Relaxed surfaces of Zn3N2 (Ia-3)

Miller indices refer to the conventional cell with roughly a = 9.7 Å. A slab's termination, or an adsorbate's site, needn't be the most stable one. Unless it was free, the lattice is the bulk crystal's, which may come from another functional.

A (111) slab with S added as an adsorbate (48 N, 1 S and 72 Zn atoms), relaxed in r2SCAN with the first 68 atoms held:
121
Lattice="13.7409 0 0 6.8705 11.9 0 0 0 21.4797" pbc="T T F"
Zn 8.545 2.949 5.912
Zn 5.152 3.025 5.912
Zn 6.915 5.926 5.912
Zn 17.022 5.853 6.195
Zn 10.299 6.132 6.195
Zn 13.902 11.815 6.195
Zn 15.53 3.292 6.338
Zn 13.857 6.012 6.319
Zn 8.827 8.704 6.338
Zn 12.019 8.794 6.319
Zn 15.347 8.994 6.319
Zn 16.866 11.803 6.338
N 6.87 3.967 6.361
N 12.058 6.844 6.542
N 15.526 7.021 6.542
N 13.639 9.936 6.542
N 5.319 1.124 6.597
N 8.518 1.107 6.612
Zn 13.418 1.86 6.587
N 3.57 3.97 6.612
N 10.108 4.045 6.597
N 5.184 6.731 6.597
N 8.523 6.823 6.612
Zn 19.162 10.691 6.587
Zn 8.643 11.249 6.587
N 13.742 3.958 6.73
N 10.297 9.92 6.73
N 17.184 9.922 6.73
N 11.827 0.789 6.806
N 1.64 1.263 6.806
N 7.144 9.848 6.806
Zn 3.559 1.593 7.435
Zn 10.582 2.286 7.435
Zn 11.919 4.519 7.363
Zn 6.47 8.021 7.435
Zn 17.609 8.063 7.363
Zn 11.695 11.218 7.363
Zn 6.684 2.078 7.691
Zn 8.599 4.75 7.691
Zn 5.328 5.072 7.691
Zn 15.331 6.858 8.553
Zn 12.014 7.094 8.553
Zn 13.877 9.848 8.553
Zn 14.116 3.855 8.762
Zn 10.021 9.648 8.762
Zn 17.086 10.297 8.762
Zn 12.095 0.693 8.879
Zn 8.767 0.798 8.868
Zn 1.423 1.079 8.879
Zn 3.178 3.908 8.868
Zn 8.666 7.194 8.868
Zn 7.094 10.128 8.879
N 13.506 2.033 9.437
N 12.117 5.025 9.364
N 17.072 7.982 9.364
N 18.968 10.68 9.437
N 12.034 10.794 9.364
N 8.749 11.087 9.437
N 7.105 1.934 9.542
N 3.435 1.983 9.49
N 10.306 1.983 9.49
N 4.992 4.78 9.542
N 8.514 5.187 9.542
N 6.87 7.933 9.49
N 13.741 7.933 9.49
N 15.448 5.073 9.616
N 10.41 7.885 9.616
N 15.364 10.842 9.616
Zn 3.669 0.042 10.127
Zn 5.462 2.894 10.1
Zn 11.87 3.157 10.128
Zn 8.503 3.283 10.098
Zn 6.646 5.721 10.098
Zn 5.073 8.701 10.126
Zn 6.487 0.114 10.216
Zn 10.399 5.562 10.216
Zn 3.725 6.224 10.216
Zn 13.603 6.017 10.424
Zn 15.469 8.772 10.423
Zn 12.151 9.011 10.423
Zn 13.954 1.848 11.311
Zn 8.365 10.795 11.311
Zn 18.9 11.156 11.312
Zn 9.99 1.66 11.476
Zn 3.311 2.412 11.478
Zn 7.31 7.823 11.475
Zn 15.782 4.673 11.623
Zn 9.902 7.798 11.624
Zn 15.541 11.327 11.623
N 20.606 11.898 12.119
N 6.857 0.009 12.248
N 5.227 2.71 12.169
N 8.78 3.173 12.168
N 10.303 5.935 12.248
N 3.449 5.957 12.248
N 6.603 6.02 12.168
N 3.296 0.006 12.406
Zn 7.19 2.105 12.395
N 12.092 2.859 12.408
N 15.317 2.87 12.39
Zn 5.096 4.621 12.394
Zn 8.324 5.178 12.395
N 13.853 5.925 12.435
N 11.942 8.84 12.434
N 15.422 9.036 12.435
N 18.958 9.045 12.412
N 8.57 9.101 12.389
N 17.334 11.829 12.392
Zn 5.077 0.685 12.639
Zn 10.609 4.055 12.64
Zn 4.925 7.162 12.64
Zn 12.144 6.863 12.66
Zn 15.465 7.086 12.659
Zn 13.611 9.851 12.66
Zn 13.585 4.043 12.795
Zn 17.186 9.743 12.801
Zn 10.451 10.021 12.794
Zn 1.96 1.14 13.269
Zn 11.773 1.132 13.253
Zn 6.876 9.63 13.254
S -0.001 0 13.946

A (111) slab with S added as an adsorbate (48 N, 1 S and 72 Zn atoms), relaxed in r2SCAN with the first 68 atoms held:
121
Lattice="13.7409 0 0 6.8705 11.9 0 0 0 21.4797" pbc="T T F"
Zn 8.545 2.949 5.912
Zn 5.152 3.025 5.912
Zn 6.915 5.926 5.912
Zn 17.022 5.853 6.195
Zn 10.299 6.132 6.195
Zn 13.902 11.815 6.195
Zn 15.53 3.292 6.338
Zn 13.857 6.012 6.319
Zn 8.827 8.704 6.338
Zn 12.019 8.794 6.319
Zn 15.347 8.994 6.319
Zn 16.866 11.803 6.338
N 6.87 3.967 6.361
N 12.058 6.844 6.542
N 15.526 7.021 6.542
N 13.639 9.936 6.542
N 5.319 1.124 6.597
N 8.518 1.107 6.612
Zn 13.418 1.86 6.587
N 3.57 3.97 6.612
N 10.108 4.045 6.597
N 5.184 6.731 6.597
N 8.523 6.823 6.612
Zn 19.162 10.691 6.587
Zn 8.643 11.249 6.587
N 13.742 3.958 6.73
N 10.297 9.92 6.73
N 17.184 9.922 6.73
N 11.827 0.789 6.806
N 1.64 1.263 6.806
N 7.144 9.848 6.806
Zn 3.559 1.593 7.435
Zn 10.582 2.286 7.435
Zn 11.919 4.519 7.363
Zn 6.47 8.021 7.435
Zn 17.609 8.063 7.363
Zn 11.695 11.218 7.363
Zn 6.684 2.078 7.691
Zn 8.599 4.75 7.691
Zn 5.328 5.072 7.691
Zn 15.331 6.858 8.553
Zn 12.014 7.094 8.553
Zn 13.877 9.848 8.553
Zn 14.116 3.855 8.762
Zn 10.021 9.648 8.762
Zn 17.086 10.297 8.762
Zn 12.095 0.693 8.879
Zn 8.767 0.798 8.868
Zn 1.423 1.079 8.879
Zn 3.178 3.908 8.868
Zn 8.666 7.194 8.868
Zn 7.094 10.128 8.879
N 13.506 2.033 9.437
N 12.117 5.025 9.364
N 17.072 7.982 9.364
N 18.968 10.68 9.437
N 12.034 10.794 9.364
N 8.749 11.087 9.437
N 7.105 1.934 9.542
N 3.435 1.983 9.49
N 10.306 1.983 9.49
N 4.992 4.78 9.542
N 8.514 5.187 9.542
N 6.87 7.933 9.49
N 13.741 7.933 9.49
N 15.448 5.073 9.616
N 10.41 7.885 9.616
N 15.364 10.842 9.616
Zn 3.679 0.042 10.135
Zn 5.445 2.885 10.096
Zn 11.847 3.167 10.114
Zn 8.508 3.279 10.108
Zn 6.653 5.721 10.117
Zn 5.071 8.679 10.06
Zn 6.493 0.114 10.215
Zn 10.393 5.554 10.22
Zn 3.726 6.219 10.223
Zn 13.6 6.02 10.43
Zn 15.466 8.774 10.425
Zn 12.162 9.03 10.431
Zn 13.927 1.887 11.288
Zn 8.372 10.805 11.328
Zn 18.931 11.108 11.291
Zn 10.015 1.68 11.534
Zn 3.308 2.387 11.525
Zn 15.786 4.656 11.62
Zn 9.983 7.811 11.578
Zn 7.133 7.862 11.551
Zn 15.566 11.354 11.614
N 6.868 0.01 12.246
N 5.228 2.708 12.171
N 8.786 3.19 12.172
N 6.582 6.006 12.186
N 8.568 9.012 12.217
N 10.313 5.94 12.253
N 3.443 5.956 12.254
N 10.172 11.889 12.329
Zn 7.195 2.125 12.397
N 15.298 2.841 12.386
N 12.103 2.87 12.368
Zn 5.105 4.621 12.4
Zn 8.341 5.236 12.414
N 13.849 5.934 12.44
N 11.96 8.849 12.441
N 15.434 9.026 12.433
N 5.255 9.062 12.424
N 17.387 11.819 12.367
N 13.741 0.013 12.529
Zn 5.08 0.701 12.626
Zn 10.614 4.058 12.644
Zn 12.146 6.869 12.693
Zn 15.464 7.078 12.663
Zn 4.888 7.179 12.69
Zn 13.639 9.857 12.658
Zn 13.587 4.056 12.79
Zn 17.193 9.737 12.774
Zn 12.049 1.037 13.043
Zn 10.596 10.104 13.001
Zn 1.736 0.946 13.061
Zn 6.641 10.102 13.378
S 8.608 9.132 14.038

A (111) slab with S added as an adsorbate (48 N, 1 S and 72 Zn atoms, net moment 1.1 μB), relaxed in r2SCAN with the first 68 atoms held:
121
Lattice="13.7409 0 0 6.8705 11.9 0 0 0 21.4797" pbc="T T F"
Zn 8.545 2.949 5.912
Zn 5.152 3.025 5.912
Zn 6.915 5.926 5.912
Zn 17.022 5.853 6.195
Zn 10.299 6.132 6.195
Zn 13.902 11.815 6.195
Zn 15.53 3.292 6.338
Zn 13.857 6.012 6.319
Zn 8.827 8.704 6.338
Zn 12.019 8.794 6.319
Zn 15.347 8.994 6.319
Zn 16.866 11.803 6.338
N 6.87 3.967 6.361
N 12.058 6.844 6.542
N 15.526 7.021 6.542
N 13.639 9.936 6.542
N 5.319 1.124 6.597
N 8.518 1.107 6.612
Zn 13.418 1.86 6.587
N 3.57 3.97 6.612
N 10.108 4.045 6.597
N 5.184 6.731 6.597
N 8.523 6.823 6.612
Zn 19.162 10.691 6.587
Zn 8.643 11.249 6.587
N 13.742 3.958 6.73
N 10.297 9.92 6.73
N 17.184 9.922 6.73
N 11.827 0.789 6.806
N 1.64 1.263 6.806
N 7.144 9.848 6.806
Zn 3.559 1.593 7.435
Zn 10.582 2.286 7.435
Zn 11.919 4.519 7.363
Zn 6.47 8.021 7.435
Zn 17.609 8.063 7.363
Zn 11.695 11.218 7.363
Zn 6.684 2.078 7.691
Zn 8.599 4.75 7.691
Zn 5.328 5.072 7.691
Zn 15.331 6.858 8.553
Zn 12.014 7.094 8.553
Zn 13.877 9.848 8.553
Zn 14.116 3.855 8.762
Zn 10.021 9.648 8.762
Zn 17.086 10.297 8.762
Zn 12.095 0.693 8.879
Zn 8.767 0.798 8.868
Zn 1.423 1.079 8.879
Zn 3.178 3.908 8.868
Zn 8.666 7.194 8.868
Zn 7.094 10.128 8.879
N 13.506 2.033 9.437
N 12.117 5.025 9.364
N 17.072 7.982 9.364
N 18.968 10.68 9.437
N 12.034 10.794 9.364
N 8.749 11.087 9.437
N 7.105 1.934 9.542
N 3.435 1.983 9.49
N 10.306 1.983 9.49
N 4.992 4.78 9.542
N 8.514 5.187 9.542
N 6.87 7.933 9.49
N 13.741 7.933 9.49
N 15.448 5.073 9.616
N 10.41 7.885 9.616
N 15.364 10.842 9.616
Zn 3.673 0.047 10.136
Zn 5.422 2.874 10.115
Zn 11.86 3.159 10.13
Zn 8.537 3.26 10.115
Zn 6.649 5.761 10.115
Zn 5.076 8.693 10.131
Zn 6.502 0.107 10.224
Zn 10.397 5.578 10.224
Zn 3.711 6.215 10.224
Zn 13.609 6.011 10.435
Zn 15.472 8.779 10.434
Zn 12.143 9.01 10.434
Zn 13.971 1.871 11.284
Zn 8.365 10.755 11.281
Zn 18.88 11.169 11.285
Zn 10.127 1.71 11.623
Zn 3.287 2.27 11.629
Zn 15.803 4.606 11.637
Zn 9.833 7.81 11.637
Zn 7.198 7.912 11.621
Zn 15.59 11.38 11.636
N 0.006 0.002 11.905
N 6.877 0.006 12.246
N 5.23 2.699 12.174
N 8.788 3.178 12.174
N 3.438 5.941 12.246
N 6.595 6.019 12.175
N 10.297 5.95 12.246
N 3.269 0.074 12.387
Zn 7.19 2.114 12.388
N 12.044 2.791 12.389
N 15.28 2.836 12.42
Zn 5.107 4.615 12.389
Zn 8.316 5.168 12.39
N 13.81 5.913 12.439
N 11.955 8.884 12.438
N 5.302 9.032 12.388
N 15.456 9.003 12.438
N 8.556 9.145 12.418
N 17.386 11.815 12.417
Zn 5.092 0.642 12.673
Zn 10.64 4.086 12.67
Zn 12.129 6.905 12.659
Zn 15.438 7.05 12.658
Zn 4.884 7.167 12.671
Zn 13.657 9.842 12.658
Zn 13.556 4.009 12.773
Zn 17.233 9.733 12.769
Zn 10.435 10.058 12.77
Zn 1.628 0.906 13.279
Zn 12.12 0.96 13.294
Zn 6.847 10.005 13.298
S 20.604 11.891 14.695

A (111) slab with S added as an adsorbate (48 N, 1 S and 72 Zn atoms), relaxed in r2SCAN with the first 68 atoms held:
121
Lattice="13.7409 0 0 6.8705 11.9 0 0 0 21.4797" pbc="T T F"
Zn 8.545 2.949 5.912
Zn 5.152 3.025 5.912
Zn 6.915 5.926 5.912
Zn 17.022 5.853 6.195
Zn 10.299 6.132 6.195
Zn 13.902 11.815 6.195
Zn 15.53 3.292 6.338
Zn 13.857 6.012 6.319
Zn 8.827 8.704 6.338
Zn 12.019 8.794 6.319
Zn 15.347 8.994 6.319
Zn 16.866 11.803 6.338
N 6.87 3.967 6.361
N 12.058 6.844 6.542
N 15.526 7.021 6.542
N 13.639 9.936 6.542
N 5.319 1.124 6.597
N 8.518 1.107 6.612
Zn 13.418 1.86 6.587
N 3.57 3.97 6.612
N 10.108 4.045 6.597
N 5.184 6.731 6.597
N 8.523 6.823 6.612
Zn 19.162 10.691 6.587
Zn 8.643 11.249 6.587
N 13.742 3.958 6.73
N 10.297 9.92 6.73
N 17.184 9.922 6.73
N 11.827 0.789 6.806
N 1.64 1.263 6.806
N 7.144 9.848 6.806
Zn 3.559 1.593 7.435
Zn 10.582 2.286 7.435
Zn 11.919 4.519 7.363
Zn 6.47 8.021 7.435
Zn 17.609 8.063 7.363
Zn 11.695 11.218 7.363
Zn 6.684 2.078 7.691
Zn 8.599 4.75 7.691
Zn 5.328 5.072 7.691
Zn 15.331 6.858 8.553
Zn 12.014 7.094 8.553
Zn 13.877 9.848 8.553
Zn 14.116 3.855 8.762
Zn 10.021 9.648 8.762
Zn 17.086 10.297 8.762
Zn 12.095 0.693 8.879
Zn 8.767 0.798 8.868
Zn 1.423 1.079 8.879
Zn 3.178 3.908 8.868
Zn 8.666 7.194 8.868
Zn 7.094 10.128 8.879
N 13.506 2.033 9.437
N 12.117 5.025 9.364
N 17.072 7.982 9.364
N 18.968 10.68 9.437
N 12.034 10.794 9.364
N 8.749 11.087 9.437
N 7.105 1.934 9.542
N 3.435 1.983 9.49
N 10.306 1.983 9.49
N 4.992 4.78 9.542
N 8.514 5.187 9.542
N 6.87 7.933 9.49
N 13.741 7.933 9.49
N 15.448 5.073 9.616
N 10.41 7.885 9.616
N 15.364 10.842 9.616
Zn 5.086 8.656 9.909
Zn 8.466 3.274 10.139
Zn 6.656 5.685 10.129
Zn 3.645 0.109 10.214
Zn 6.52 0.111 10.212
Zn 5.269 2.787 10.195
Zn 11.905 3.145 10.219
Zn 10.403 5.544 10.233
Zn 3.744 6.225 10.222
Zn 15.457 8.767 10.436
Zn 13.594 6.021 10.458
Zn 12.092 9.061 10.483
Zn 14.222 1.815 11.26
Zn 8.269 10.77 11.275
Zn 19.089 10.905 11.401
Zn 9.985 1.65 11.548
Zn 15.911 4.572 11.546
Zn 7.162 7.884 11.544
Zn 9.86 7.81 11.579
Zn 15.619 11.27 11.633
N 5.222 2.768 12.246
N 8.725 3.148 12.185
N 6.592 6.036 12.169
N 10.264 5.95 12.246
N 17.201 6.001 12.237
N 8.533 9.073 12.215
N 3.311 0.065 12.321
N 13.789 0.099 12.267
N 12.064 2.944 12.338
N 17.435 11.788 12.331
N 13.823 11.886 12.251
Zn 3.352 2.183 12.369
N 15.315 2.945 12.427
Zn 5.111 4.673 12.398
Zn 8.312 5.19 12.411
N 15.498 9.013 12.446
Zn 7.084 2.095 12.459
N 13.777 5.975 12.452
N 11.868 8.92 12.509
Zn 5.147 0.123 12.638
Zn 15.445 7.029 12.646
Zn 10.563 4.063 12.667
Zn 12.087 6.919 12.698
Zn 4.889 7.246 12.683
N 5.382 9.113 12.689
Zn 13.661 9.703 12.703
Zn 13.649 4.045 12.76
Zn 12.132 1.066 12.859
Zn 17.266 9.767 12.9
Zn 10.204 9.899 13.211
Zn 1.625 0.282 13.486
Zn 7.084 9.659 13.597
S 8.677 10.521 15.033

A (111) slab with S added as an adsorbate (48 N, 1 S and 72 Zn atoms, net moment 1.2 μB), relaxed in r2SCAN with the first 68 atoms held:
121
Lattice="13.7409 0 0 6.8705 11.9 0 0 0 21.4797" pbc="T T F"
Zn 8.545 2.949 5.912
Zn 5.152 3.025 5.912
Zn 6.915 5.926 5.912
Zn 17.022 5.853 6.195
Zn 10.299 6.132 6.195
Zn 13.902 11.815 6.195
Zn 15.53 3.292 6.338
Zn 13.857 6.012 6.319
Zn 8.827 8.704 6.338
Zn 12.019 8.794 6.319
Zn 15.347 8.994 6.319
Zn 16.866 11.803 6.338
N 6.87 3.967 6.361
N 12.058 6.844 6.542
N 15.526 7.021 6.542
N 13.639 9.936 6.542
N 5.319 1.124 6.597
N 8.518 1.107 6.612
Zn 13.418 1.86 6.587
N 3.57 3.97 6.612
N 10.108 4.045 6.597
N 5.184 6.731 6.597
N 8.523 6.823 6.612
Zn 19.162 10.691 6.587
Zn 8.643 11.249 6.587
N 13.742 3.958 6.73
N 10.297 9.92 6.73
N 17.184 9.922 6.73
N 11.827 0.789 6.806
N 1.64 1.263 6.806
N 7.144 9.848 6.806
Zn 3.559 1.593 7.435
Zn 10.582 2.286 7.435
Zn 11.919 4.519 7.363
Zn 6.47 8.021 7.435
Zn 17.609 8.063 7.363
Zn 11.695 11.218 7.363
Zn 6.684 2.078 7.691
Zn 8.599 4.75 7.691
Zn 5.328 5.072 7.691
Zn 15.331 6.858 8.553
Zn 12.014 7.094 8.553
Zn 13.877 9.848 8.553
Zn 14.116 3.855 8.762
Zn 10.021 9.648 8.762
Zn 17.086 10.297 8.762
Zn 12.095 0.693 8.879
Zn 8.767 0.798 8.868
Zn 1.423 1.079 8.879
Zn 3.178 3.908 8.868
Zn 8.666 7.194 8.868
Zn 7.094 10.128 8.879
N 13.506 2.033 9.437
N 12.117 5.025 9.364
N 17.072 7.982 9.364
N 18.968 10.68 9.437
N 12.034 10.794 9.364
N 8.749 11.087 9.437
N 7.105 1.934 9.542
N 3.435 1.983 9.49
N 10.306 1.983 9.49
N 4.992 4.78 9.542
N 8.514 5.187 9.542
N 6.87 7.933 9.49
N 13.741 7.933 9.49
N 15.448 5.073 9.616
N 10.41 7.885 9.616
N 15.364 10.842 9.616
Zn 11.8 3.207 9.983
Zn 3.702 0.065 10.133
Zn 5.444 2.881 10.108
Zn 8.537 3.257 10.146
Zn 6.649 5.732 10.114
Zn 6.516 0.095 10.221
Zn 3.682 6.201 10.237
Zn 5.066 8.703 10.172
Zn 10.397 5.534 10.264
Zn 13.599 5.993 10.442
Zn 15.475 8.774 10.439
Zn 12.149 8.994 10.435
Zn 13.808 1.991 11.335
Zn 8.499 10.658 11.259
Zn 18.993 11.297 11.288
Zn 10.187 1.737 11.609
Zn 3.277 2.405 11.566
Zn 7.227 7.818 11.591
Zn 15.611 11.429 11.628
Zn 15.655 4.639 11.671
Zn 9.87 7.741 11.651
N 12.019 2.771 11.946
N 5.222 2.675 12.163
N 8.805 3.151 12.204
N 6.617 5.962 12.179
N 13.746 11.892 12.245
N 3.428 5.885 12.251
N 10.338 5.882 12.263
N 5.248 8.949 12.342
N 10.171 11.838 12.337
Zn 7.216 2.079 12.415
N 15.262 2.806 12.412
Zn 5.097 4.589 12.396
Zn 8.359 5.126 12.402
N 13.868 5.825 12.439
N 12.008 8.806 12.444
N 15.471 8.985 12.437
N 8.564 9.086 12.41
N 17.416 11.814 12.399
Zn 5.072 0.662 12.62
Zn 12.169 6.815 12.662
Zn 4.875 7.103 12.67
Zn 15.446 7.05 12.683
Zn 13.683 9.831 12.651
Zn 17.238 9.771 12.718
N 20.508 11.891 12.656
Zn 10.509 9.965 12.8
Zn 1.659 0.86 12.966
Zn 10.661 4.011 12.958
Zn 6.802 9.954 13.045
Zn 13.524 3.971 13.128
Zn 12.051 1.094 13.379
S 12.016 3.072 14.677

A (111) slab (48 N and 72 Zn atoms), relaxed in r2SCAN with the first 68 atoms held:
120
Lattice="13.7409 0 0 6.8705 11.9 0 0 0 21.4797" pbc="T T F"
Zn 8.545 2.949 5.912
Zn 5.152 3.025 5.912
Zn 6.915 5.926 5.912
Zn 17.022 5.853 6.195
Zn 10.299 6.132 6.195
Zn 13.902 11.815 6.195
Zn 15.53 3.292 6.338
Zn 13.857 6.012 6.319
Zn 8.827 8.704 6.338
Zn 12.019 8.794 6.319
Zn 15.347 8.994 6.319
Zn 16.866 11.803 6.338
N 6.87 3.967 6.361
N 12.058 6.844 6.542
N 15.526 7.021 6.542
N 13.639 9.936 6.542
N 5.319 1.124 6.597
N 8.518 1.107 6.612
Zn 13.418 1.86 6.587
N 3.57 3.97 6.612
N 10.108 4.045 6.597
N 5.184 6.731 6.597
N 8.523 6.823 6.612
Zn 19.162 10.691 6.587
Zn 8.643 11.249 6.587
N 13.742 3.958 6.73
N 10.297 9.92 6.73
N 17.184 9.922 6.73
N 11.827 0.789 6.806
N 1.64 1.263 6.806
N 7.144 9.848 6.806
Zn 3.559 1.593 7.435
Zn 10.582 2.286 7.435
Zn 11.919 4.519 7.363
Zn 6.47 8.021 7.435
Zn 17.609 8.063 7.363
Zn 11.695 11.218 7.363
Zn 6.684 2.078 7.691
Zn 8.599 4.75 7.691
Zn 5.328 5.072 7.691
Zn 15.331 6.858 8.553
Zn 12.014 7.094 8.553
Zn 13.877 9.848 8.553
Zn 14.116 3.855 8.762
Zn 10.021 9.648 8.762
Zn 17.086 10.297 8.762
Zn 12.095 0.693 8.879
Zn 8.767 0.798 8.868
Zn 1.423 1.079 8.879
Zn 3.178 3.908 8.868
Zn 8.666 7.194 8.868
Zn 7.094 10.128 8.879
N 13.506 2.033 9.437
N 12.117 5.025 9.364
N 17.072 7.982 9.364
N 18.968 10.68 9.437
N 12.034 10.794 9.364
N 8.749 11.087 9.437
N 7.105 1.934 9.542
N 3.435 1.983 9.49
N 10.306 1.983 9.49
N 4.992 4.78 9.542
N 8.514 5.187 9.542
N 6.87 7.933 9.49
N 13.741 7.933 9.49
N 15.448 5.073 9.616
N 10.41 7.885 9.616
N 15.364 10.842 9.616
Zn 3.691 0.057 10.107
Zn 5.446 2.886 10.096
Zn 11.846 3.167 10.112
Zn 8.516 3.274 10.096
Zn 6.647 5.74 10.096
Zn 5.075 8.675 10.111
Zn 6.498 0.111 10.216
Zn 10.396 5.572 10.215
Zn 3.717 6.217 10.216
Zn 13.604 6.019 10.425
Zn 15.467 8.772 10.425
Zn 12.151 9.008 10.425
Zn 13.922 1.879 11.29
Zn 8.418 10.799 11.291
Zn 18.889 11.117 11.29
Zn 10.029 1.676 11.535
Zn 3.305 2.374 11.535
Zn 7.272 7.848 11.538
Zn 15.785 4.648 11.616
Zn 9.873 7.804 11.616
Zn 15.562 11.346 11.617
N 6.866 0.008 12.248
N 5.226 2.702 12.168
N 8.783 3.175 12.168
N 3.443 5.947 12.248
N 10.298 5.944 12.248
N 6.597 6.019 12.168
Zn 7.189 2.107 12.384
N 15.288 2.84 12.38
N 12.09 2.858 12.371
Zn 5.099 4.617 12.383
Zn 8.319 5.174 12.383
N 13.842 5.929 12.435
N 11.956 8.845 12.436
N 5.222 9.042 12.37
N 15.425 9.023 12.435
N 8.556 9.138 12.382
N 17.375 11.819 12.38
N 10.165 11.896 12.373
N 13.736 0.003 12.606
Zn 5.077 0.674 12.639
Zn 10.612 4.061 12.641
Zn 4.915 7.161 12.641
Zn 12.135 6.87 12.658
Zn 15.461 7.073 12.657
Zn 13.625 9.852 12.658
Zn 13.58 4.047 12.781
Zn 17.186 9.735 12.782
Zn 10.46 10.012 12.786
Zn 1.718 0.947 13.073
Zn 12.056 1.018 13.072
Zn 6.831 9.94 13.068

A (111) slab (48 N and 72 Zn atoms), relaxed in HSE06+D4 with the first 68 atoms held:
120
Lattice="13.7409 0 0 6.8705 11.9 0 0 0 21.4797" pbc="T T F"
Zn 8.545 2.949 5.912
Zn 5.152 3.025 5.912
Zn 6.915 5.926 5.912
Zn 17.022 5.853 6.195
Zn 10.299 6.132 6.195
Zn 13.902 11.815 6.195
Zn 15.53 3.292 6.338
Zn 13.857 6.012 6.319
Zn 8.827 8.704 6.338
Zn 12.019 8.794 6.319
Zn 15.347 8.994 6.319
Zn 16.866 11.803 6.338
N 6.87 3.967 6.361
N 12.058 6.844 6.542
N 15.526 7.021 6.542
N 13.639 9.936 6.542
N 5.319 1.124 6.597
N 8.518 1.107 6.612
Zn 13.418 1.86 6.587
N 3.57 3.97 6.612
N 10.108 4.045 6.597
N 5.184 6.731 6.597
N 8.523 6.823 6.612
Zn 19.162 10.691 6.587
Zn 8.643 11.249 6.587
N 13.742 3.958 6.73
N 10.297 9.92 6.73
N 17.184 9.922 6.73
N 11.827 0.789 6.806
N 1.64 1.263 6.806
N 7.144 9.848 6.806
Zn 3.559 1.593 7.435
Zn 10.582 2.286 7.435
Zn 11.919 4.519 7.363
Zn 6.47 8.021 7.435
Zn 17.609 8.063 7.363
Zn 11.695 11.218 7.363
Zn 6.684 2.078 7.691
Zn 8.599 4.75 7.691
Zn 5.328 5.072 7.691
Zn 15.331 6.858 8.553
Zn 12.014 7.094 8.553
Zn 13.877 9.848 8.553
Zn 14.116 3.855 8.762
Zn 10.021 9.648 8.762
Zn 17.086 10.297 8.762
Zn 12.095 0.693 8.879
Zn 8.767 0.798 8.868
Zn 1.423 1.079 8.879
Zn 3.178 3.908 8.868
Zn 8.666 7.194 8.868
Zn 7.094 10.128 8.879
N 13.506 2.033 9.437
N 12.117 5.025 9.364
N 17.072 7.982 9.364
N 18.968 10.68 9.437
N 12.034 10.794 9.364
N 8.749 11.087 9.437
N 7.105 1.934 9.542
N 3.435 1.983 9.49
N 10.306 1.983 9.49
N 4.992 4.78 9.542
N 8.514 5.187 9.542
N 6.87 7.933 9.49
N 13.741 7.933 9.49
N 15.448 5.073 9.616
N 10.41 7.885 9.616
N 15.364 10.842 9.616
Zn 3.686 0.053 10.096
Zn 5.437 2.877 10.074
Zn 11.852 3.166 10.096
Zn 8.531 3.27 10.074
Zn 6.644 5.753 10.074
Zn 5.073 8.681 10.096
Zn 6.51 0.101 10.197
Zn 10.399 5.587 10.197
Zn 3.703 6.212 10.197
Zn 13.611 6.016 10.409
Zn 15.467 8.78 10.409
Zn 12.145 9.005 10.409
Zn 13.913 1.879 11.283
Zn 8.412 10.811 11.283
Zn 18.898 11.11 11.283
Zn 10.046 1.68 11.521
Zn 3.303 2.359 11.521
Zn 7.262 7.86 11.521
Zn 15.779 4.655 11.612
Zn 9.883 7.808 11.612
Zn 15.561 11.337 11.612
N 5.225 2.698 12.137
N 8.792 3.176 12.137
N 6.594 6.026 12.137
N 6.864 0.003 12.221
N 10.307 5.943 12.221
N 3.441 5.955 12.221
N 3.295 0.009 12.334
Zn 7.193 2.108 12.323
N 12.085 2.849 12.334
Zn 5.1 4.617 12.323
Zn 8.319 5.175 12.323
N 5.231 9.042 12.334
N 15.288 2.841 12.357
N 13.849 5.921 12.415
N 11.944 8.846 12.415
N 15.43 9.033 12.415
N 8.557 9.139 12.357
N 17.377 11.82 12.357
N 0 0 12.583
Zn 5.083 0.686 12.612
Zn 10.606 4.059 12.612
Zn 12.142 6.87 12.636
Zn 15.461 7.08 12.636
Zn 4.923 7.155 12.612
Zn 13.62 9.85 12.636
Zn 13.574 4.04 12.76
Zn 17.196 9.735 12.76
Zn 10.453 10.025 12.76
Zn 1.716 0.949 13.055
Zn 12.061 1.012 13.055
Zn 6.834 9.939 13.055
